Relaxed surfaces of AgAsO3 (F-43m)

Miller indices refer to the conventional cell with roughly a = 9.7 Å. A slab's termination, or an adsorbate's site, needn't be the most stable one. Unless it was free, the lattice is the bulk crystal's, which may come from another functional.

A (110) slab (12 Ag, 12 As and 36 O atoms), relaxed in r2SCAN with the first 24 atoms held:
60
Lattice="6.836 0 0 0 9.6676 0 0 0 25.4004" pbc="T T F"
Ag 3.418 8.609 10.779
As 3.418 3.621 10.997
As 0 8.455 10.986
Ag 0 3.775 11.203
O 1.336 0 11.364
O 5.5 0 11.364
O 2.076 2.417 11.358
O 4.76 2.417 11.358
O 3.418 0.518 12.7
As 1.714 1.212 12.7
As 5.122 1.212 12.7
O 0 1.889 12.7
O 3.418 4.315 12.7
Ag 1.497 5.892 12.7
Ag 5.339 5.892 12.7
O 0 7.778 12.7
O 1.336 0 14.036
O 5.5 0 14.036
O 2.076 2.417 14.043
O 4.76 2.417 14.043
Ag 0 3.775 14.197
As 3.418 3.621 14.404
As 0 8.455 14.415
Ag 3.418 8.609 14.621
O 6.316 8.917 6.639
Ag 4.204 8.592 7.455
O 2.098 9.463 7.494
O 5.301 6.423 7.726
As 0.661 8.607 7.729
O 1.176 6.971 7.89
Ag 2.53 1.491 8.641
O 3.293 6.56 9.135
Ag 5.136 1.23 9.257
O 3.483 3.195 9.293
As 5.171 6.012 9.305
O 6.805 9.156 9.258
O 0.103 5.223 9.367
As 1.646 6.088 9.424
O 5.481 7.299 10.52
O 4.796 4.888 10.611
O 1.338 7.322 10.624
O 2.117 4.905 10.707
O 4.719 4.905 14.694
O 2.04 4.888 14.79
O 5.498 7.322 14.777
O 1.355 7.299 14.88
O 6.733 5.223 16.033
As 5.19 6.088 15.976
Ag 1.7 1.23 16.144
O 3.353 3.195 16.107
As 1.665 6.012 16.095
O 0.031 9.156 16.143
O 3.543 6.56 16.265
Ag 4.306 1.491 16.759
O 5.66 6.971 17.51
O 1.535 6.423 17.675
As 6.175 8.607 17.671
Ag 2.632 8.592 17.945
O 4.738 9.463 17.906
O 0.52 8.917 18.761

A (210) slab (20 Ag, 20 As and 60 O atoms), relaxed in r2SCAN with the first 38 atoms held:
100
Lattice="9.6676 0 0 -4.8338 10.8087 0 0 0 25.2087" pbc="T T F"
O 0 6.957 10.679
Ag 1.059 4.797 10.782
O -2.417 6.253 10.906
As 6.046 4.866 10.988
As -1.212 10.273 10.981
O 4.834 3.479 11.051
Ag 3.775 10.067 11.05
O 2.417 2.779 11.292
O -1.889 8.647 11.523
O 1.889 8.647 11.523
O 7.251 3.706 11.755
O 0 3.007 11.996
Ag 3.775 7.227 11.997
O 2.417 0.232 12.141
As 1.212 1.62 12.059
As -1.212 7.02 12.066
Ag 5.892 1.688 12.265
O 0 10.337 12.368
O -0.518 5.404 12.604
O 5.352 5.404 12.604
O 0 0.472 12.84
Ag -3.775 9.12 12.944
As -1.212 3.788 13.143
As 1.212 9.189 13.15
O 2.417 10.577 13.068
Ag 3.775 3.582 13.212
O 0 7.802 13.213
O -2.417 7.102 13.453
O 1.889 2.162 13.685
O 7.778 2.162 13.685
O 2.417 8.03 13.917
As 8.455 0.535 14.227
Ag 3.775 0.741 14.159
As 6.046 5.943 14.22
O 4.834 7.33 14.157
O 7.251 4.555 14.302
Ag 1.059 6.012 14.427
O 0 3.851 14.53
O 7.021 3.463 6.832
O -2.876 10.566 7.311
O 2.236 5.612 7.48
O 4.819 5.108 7.568
Ag 1.213 3.73 7.753
As 3.639 9.13 7.775
Ag -1.349 9.181 7.838
O 0.197 1.734 7.948
As 5.912 3.866 7.934
O 4.199 7.475 8.103
O 0.24 7.707 8.273
O 5.027 2.526 8.585
As 1.311 0.579 8.707
O 2.593 1.881 8.718
Ag -0.792 5.706 8.667
As 3.479 5.878 8.656
O 4.763 9.946 8.916
O 2.29 9.314 8.983
Ag 6.349 0.671 9.164
O 2.994 4.266 9.42
O 6.862 4.35 9.354
Ag -1.013 2.731 9.587
O -2.465 10.16 9.686
As 1.091 8.107 9.8
As 3.625 2.652 9.922
O 2.381 6.774 9.889
O 0.016 9.595 9.871
Ag 5.868 8.103 10.019
O 4.858 5.993 10.121
O 0.544 1.104 10.416
O 4.329 1.094 10.512
O 4.306 9.725 14.688
O 0.427 9.724 14.774
Ag 5.87 2.752 15.172
O 4.878 4.816 15.157
O -0.028 1.25 15.341
As 1.142 2.653 15.315
O 2.463 4.051 15.273
As 3.649 8.181 15.279
Ag -0.907 7.733 15.636
O 7.217 0.609 15.709
O 2.976 6.581 15.775
O -2.855 6.506 15.878
O 2.469 1.423 15.985
As 1.211 10.171 16.268
As 3.416 4.98 16.544
O 2.5 8.969 16.458
O 5.039 1.013 16.576
O 4.876 8.293 16.663
Ag -0.187 5.119 16.831
O 0.627 3.048 16.937
Ag 8.204 2.328 17.001
As 5.812 6.988 17.226
As 3.569 1.701 17.275
O 4.051 3.34 17.358
O 0.25 9.311 17.41
Ag 1.29 7.251 17.626
O 2.189 5.267 17.74
O 4.804 5.701 17.676
Ag -2.077 9.583 18.322
O -2.801 7.516 18.378
O 3.148 0.92 18.655

A (331) slab (20 Ag, 20 As and 60 O atoms), relaxed in r2SCAN with the first 40 atoms held:
100
Lattice="6.836 0 0 3.418 14.8988 0 0 0 25.4172" pbc="T T F"
O 2.076 3.613 10.692
O 4.76 3.613 10.692
O 6.836 9.139 10.769
Ag 3.418 0.097 10.927
O 4.76 13.638 11.088
O 8.912 13.638 11.088
Ag 5.339 7.304 11.202
Ag 8.333 7.304 11.202
As 3.418 14.894 11.163
O 1.336 1.262 11.253
O 5.5 1.262 11.253
O 3.418 5.769 11.563
O 5.5 11.284 11.636
O 8.172 11.284 11.636
O 6.836 3.407 12.12
As 1.714 2.748 12.275
As 5.122 2.748 12.275
As 6.836 10.191 12.282
O 3.418 2.073 12.435
Ag 3.418 10.388 12.448
O 5.494 9.102 12.91
O 8.178 9.102 12.91
O 3.418 14.628 12.987
Ag 6.836 5.586 13.145
O 2.076 4.229 13.306
O 4.76 4.229 13.306
As 3.418 5.484 13.381
Ag 4.915 12.793 13.42
Ag 8.757 12.793 13.42
O 2.082 6.751 13.471
O 4.754 6.751 13.471
O 6.836 11.258 13.781
O 1.336 1.875 13.854
O 5.5 1.875 13.854
O 3.418 8.896 14.338
As 6.836 0.782 14.5
As 5.133 8.237 14.493
As 8.54 8.237 14.493
Ag 3.418 0.979 14.666
O 6.836 7.562 14.652
O 9.698 14.744 6.769
O 7.657 6.369 7.177
O 3.44 7.541 7.296
O 1.987 0.336 7.468
As 5.827 6.865 7.502
O 6.161 8.675 7.798
Ag 7.327 14.297 7.876
As 3.95 14.395 7.949
As 2.106 6.997 8.082
Ag 2.55 2.216 8.151
Ag 3.517 9.836 8.179
O 4.744 12.914 8.385
O 3.655 3.996 8.535
O 8.947 13.073 8.541
O 8.147 10.739 8.814
Ag 5.132 1.87 8.859
O 8.374 8.295 9.045
O 5.619 6.345 9.118
As 6.918 9.59 9.071
O 5.491 10.643 9.056
O 6.859 0.4 9.364
O 2.29 5.902 9.416
O 6.799 12.805 9.904
As 5.113 12.15 10.047
As 8.565 12.224 9.993
As 3.385 4.571 10.137
O 3.41 11.459 10.195
Ag 6.865 4.907 10.268
O 4.758 14.581 15.073
O 8.892 14.552 15.144
O 3.434 5.234 15.185
Ag 3.412 11.065 15.308
O 5.443 9.73 15.445
O 8.234 9.754 15.449
Ag 1.527 4.015 15.712
As 6.833 10.805 15.775
Ag 5.227 3.754 15.862
O 5.54 12.103 15.907
O 2.055 7.408 16.016
O 4.8 7.38 16.03
O 6.793 1.736 16.055
O 8.183 12.108 16.077
As 5.085 13.702 16.56
O 6.746 14.28 16.561
As 8.563 13.702 16.692
As 3.417 6.385 16.799
O 3.495 12.943 16.776
O 2.404 2.333 17.208
Ag 6.798 5.779 17.303
O 4.706 5.319 17.442
O 2.069 5.404 17.444
O 6.812 10.284 17.495
As 0.929 1.629 17.575
Ag 8.473 8.848 17.847
Ag 5.171 8.855 17.83
O 4.672 14.853 17.895
Ag 4.488 1.832 17.962
O 3.425 7.619 18.133
O 8.709 14.525 18.109
O 6.7 2.312 18.617

A (100) slab (12 Ag, 12 As and 36 O atoms), relaxed in r2SCAN with the first 29 atoms held:
60
Lattice="6.836 0 0 0 6.836 0 0 0 29.4416" pbc="T T F"
As 1.714 0 11.88
As 5.122 0 11.88
Ag 1.921 3.418 12.034
Ag 4.915 3.418 12.034
O 3.418 0 12.574
O 1.336 1.336 13.092
O 5.5 1.336 13.092
O 1.336 5.5 13.092
O 5.5 5.5 13.092
O 0 3.418 13.611
Ag 3.418 1.921 14.151
Ag 3.418 4.915 14.151
As 0 1.714 14.305
As 0 5.122 14.305
O 0 0 14.982
O 1.342 2.076 15.509
O 5.494 2.076 15.509
O 1.342 4.76 15.509
O 5.494 4.76 15.509
O 3.418 3.418 16.037
As 1.704 3.418 16.714
As 5.133 3.418 16.714
Ag 1.497 0 16.868
Ag 5.339 0 16.868
O 0 3.418 17.408
O 2.082 2.082 17.926
O 4.754 2.082 17.926
O 2.082 4.754 17.926
O 4.754 4.754 17.926
Ag 1.417 0 7.907
Ag 5.413 0 7.907
O 2.026 2.046 8.284
O 4.804 2.046 8.282
O 2.026 4.79 8.284
O 4.804 4.79 8.282
O 3.415 0 8.755
As 3.416 1.768 9.393
As 3.416 5.068 9.393
Ag 6.834 1.969 9.498
Ag 6.834 4.867 9.498
O 3.417 3.418 10.129
O 2.083 1.348 10.697
O 4.754 1.348 10.696
O 2.083 5.488 10.697
O 4.754 5.488 10.696
O 0 0 11.196
O 3.401 0 18.505
Ag 6.767 1.522 19.092
As 3.409 1.774 19.138
As 3.409 5.062 19.138
Ag 6.767 5.314 19.092
O 3.402 3.418 19.818
O 1.966 1.39 20.304
O 1.966 5.446 20.304
O 4.685 1.346 20.405
O 4.685 5.49 20.405
As 1.808 0 21.318
As 4.836 0 21.596
O 0.363 0 22.037
O 3.157 0 22.343
